Relaxed surfaces of Tl2PbZrSe4 (C2/c)

Miller indices refer to the conventional cell with roughly a = 15.9 Å, b = 8.5 Å, c = 7.0 Å, beta = 109.0°. A slab's termination, or an adsorbate's site, needn't be the most stable one. Unless it was free, the lattice is the bulk crystal's, which may come from another functional.

A (100) slab (4 Pb, 16 Se, 8 Tl and 4 Zr atoms), relaxed in r2SCAN+rVV10:
32
Lattice="7.0433 0 0 0 8.495 0 0 0 30.0847" pbc="T T F"
Tl 5.094 1.101 7.857
Tl 1.572 7.394 7.857
Se 3.658 2.937 9.643
Se 0.136 5.558 9.643
Se 0.424 0.91 9.776
Se 3.945 7.585 9.776
Zr 2.754 1.08 11.281
Pb 6.156 3.245 11.278
Pb 2.634 5.25 11.278
Zr 6.276 7.415 11.281
Se 4.95 0.89 12.782
Se 1.428 7.605 12.782
Se 1.713 2.921 12.931
Se 5.235 5.574 12.931
Tl 4.112 3.177 14.989
Tl 0.591 5.318 14.989
Tl 0.342 1.071 15.095
Tl 3.863 7.424 15.095
Se 2.741 1.326 17.154
Se 6.263 7.169 17.154
Se 6.547 3.358 17.303
Se 3.026 5.137 17.303
Pb 5.342 1.002 18.807
Zr 1.7 3.167 18.804
Zr 5.221 5.328 18.804
Pb 1.82 7.493 18.807
Se 4.03 3.337 20.309
Se 0.509 5.158 20.309
Se 0.796 1.311 20.442
Se 4.318 7.184 20.442
Tl 6.403 3.146 22.228
Tl 2.882 5.349 22.228

A (100) slab (4 Pb, 16 Se, 8 Tl and 4 Zr atoms), relaxed in r2SCAN+rVV10 with the first 12 atoms held:
32
Lattice="7.0433 0 0 0 8.495 0 0 0 27.9396" pbc="T T F"
Zr 2.693 1.053 11.285
Pb 6.215 3.204 11.285
Pb 2.693 5.291 11.285
Zr 6.215 7.442 11.285
Se 4.95 0.888 12.79
Se 1.428 7.607 12.79
Se 1.72 2.928 12.925
Se 5.241 5.567 12.925
Tl 4.117 3.177 15.015
Tl 0.596 5.318 15.015
Tl 0.337 1.07 15.07
Tl 3.858 7.425 15.07
Tl 5.13 1.081 7.645
Tl 1.608 7.414 7.645
Tl 1.205 3.266 7.708
Tl 4.727 5.229 7.708
Se 3.651 2.925 9.481
Se 0.13 5.57 9.481
Se 0.442 0.9 9.638
Se 3.963 7.595 9.638
Se 2.735 1.284 16.871
Se 6.257 7.211 16.871
Se 6.516 3.321 16.985
Se 2.995 5.174 16.985
Zr 1.754 3.201 18.604
Zr 5.275 5.294 18.604
Pb 5.31 1.023 18.789
Pb 1.788 7.472 18.789
Se 4.021 3.377 19.987
Se 0.5 5.118 19.987
Se 0.779 1.342 20.151
Se 4.301 7.153 20.151

A (20-1) slab (4 Pb, 16 Se, 8 Tl and 4 Zr atoms), relaxed in r2SCAN+rVV10:
32
Lattice="8.495 0 0 -4.2475 8.7356 0 0 0 24.7296" pbc="T T F"
Se 4.916 4.544 7.589
Tl 3.038 7.05 7.574
Se 1.178 4.58 7.791
Se 1.247 0.842 7.861
Pb -1.161 2.732 7.851
Se 4.946 0.765 8.111
Tl -1.228 7.052 8.059
Zr 3.076 2.801 8.228
Zr 5.266 0.735 10.744
Se 7.105 2.72 10.692
Tl 5.198 5.224 10.67
Se 2.843 7.611 10.693
Pb 0.915 0.793 10.763
Se 3.212 2.817 10.751
Tl 0.921 5.103 10.801
Se -0.958 7.668 11.237
Se 5.206 1.068 13.492
Tl 3.327 3.633 13.928
Se 1.405 1.125 14.036
Se 1.035 5.918 13.978
Se -2.858 6.015 14.038
Pb 3.332 7.942 13.966
Zr -1.018 8.001 13.986
Tl -0.95 3.512 14.059
Zr 1.172 5.934 16.502
Se -0.699 7.97 16.618
Tl 5.475 1.683 16.671
Se 3.07 4.155 16.939
Pb 5.409 6.003 16.878
Se 3.001 7.894 16.869
Se -0.669 4.191 17.141
Tl 1.209 1.685 17.156

A (221) slab (8 Pb, 32 Se, 16 Tl and 8 Zr atoms), relaxed in r2SCAN+rVV10:
64
Lattice="9.0121 0 0 0.0436 16.4498 0 0 0 24.8515" pbc="T T F"
Tl 1.556 11.758 7.73
Se 4.233 13.534 7.658
Tl 1.588 15.889 7.677
Se 4.132 6.005 7.836
Se 4.28 9.798 7.793
Se 3.798 1.515 7.861
Pb 5.951 3.636 7.891
Se 7.832 9.765 7.924
Pb 5.959 15.943 7.859
Tl 1.592 3.679 8.045
Se 7.93 6.02 7.972
Se 8.285 1.572 8.107
Tl 1.537 7.787 8.071
Se 7.995 13.588 8.079
Zr 6.049 11.763 8.291
Zr 5.982 7.771 8.356
Zr 8.136 1.487 10.676
Se 6.159 3.296 10.703
Tl 3.609 13.992 10.666
Se 6.318 15.911 10.706
Tl 3.544 9.851 10.841
Se 1.075 12.029 10.816
Se 6.054 11.959 10.813
Zr 8.166 13.87 10.765
Se 0.944 15.836 10.792
Tl 3.614 1.369 10.878
Tl 3.642 5.475 10.894
Pb 8.104 5.553 10.888
Se 5.877 7.702 10.885
Pb 8.176 9.693 10.95
Se 1.052 3.304 11.208
Se 1.272 7.619 11.395
Se 7.841 13.717 13.457
Se 8.019 1.581 13.643
Pb 0.937 11.643 13.901
Tl 5.456 3.517 13.973
Se 8.038 9.307 14.036
Se 3.06 9.377 14.039
Tl 5.57 11.485 14.01
Se 3.236 13.633 13.967
Pb 1.01 15.782 13.964
Tl 5.472 15.861 13.958
Se 2.912 1.589 14.148
Se 2.795 5.425 14.146
Se 8.17 5.5 14.059
Zr 0.948 7.465 14.087
Zr 0.934 3.398 14.176
Tl 5.505 7.344 14.186
Zr 3.131 13.565 16.495
Zr 3.065 9.572 16.561
Se 0.785 3.314 16.744
Tl 7.478 1.206 16.806
Se 1.118 7.748 16.772
Tl 7.576 13.548 16.78
Se 1.281 11.57 16.927
Se 1.184 15.315 16.879
Pb 3.119 1.25 16.96
Se 5.273 3.37 16.991
Pb 3.155 5.392 16.993
Se 4.982 15.331 17.016
Tl 7.558 9.577 17.122
Se 4.834 11.538 17.059
Tl 7.526 5.447 17.174
Se 4.881 7.801 17.193

A (310) slab (6 Pb, 24 Se, 12 Tl and 6 Zr atoms), relaxed in r2SCAN+rVV10:
48
Lattice="7.0433 0 0 -2.5893 14.7934 0 0 0 31.2384" pbc="T T F"
Tl 1.417 11.996 7.836
Se 0.138 9.46 8.445
Tl -1.954 13.785 8.918
Se 3.861 11.034 9.556
Pb 2.546 8.547 9.829
Se 0.345 12.648 10.567
Zr -0.837 10.083 10.762
Se 5.241 7.724 11.272
Se 3.637 14.469 11.376
Zr 2.701 12.077 11.909
Tl 4.165 4.498 12.018
Se 1.401 9.573 12.187
Se 2.668 1.917 12.761
Tl 0.568 6.428 12.859
Pb -0.914 13.926 12.983
Se 4.899 11.115 13.054
Pb 5.198 0.92 13.935
Se -0.519 3.626 13.857
Tl 3.894 8.256 13.979
Se 1.69 12.807 14.22
Se 3.021 5.182 14.776
Zr 1.758 2.715 15.111
Tl 0.331 10.114 15.218
Se -0.714 6.993 15.577
Se 0.714 0.324 15.661
Tl 4.123 11.997 16.021
Zr 5.286 4.602 16.128
Se 4.023 2.135 16.462
Se 2.764 9.303 17.019
Pb 1.846 6.397 17.303
Tl 0.56 13.855 17.259
Se 0.519 3.691 17.381
Se -0.445 10.996 18.184
Pb 5.368 8.185 18.255
Tl 6.476 0.889 18.379
Se 4.375 5.4 18.477
Se 3.053 12.537 19.052
Tl 2.879 2.819 19.22
Zr 1.753 10.034 19.33
Se 0.817 7.641 19.863
Se -0.787 14.387 19.967
Zr -1.752 12.028 20.476
Se 4.109 9.462 20.672
Pb 1.908 13.564 21.41
Se 0.593 11.077 21.683
Tl -0.636 8.326 22.321
Se 4.316 12.651 22.794
Tl 3.037 10.114 23.402
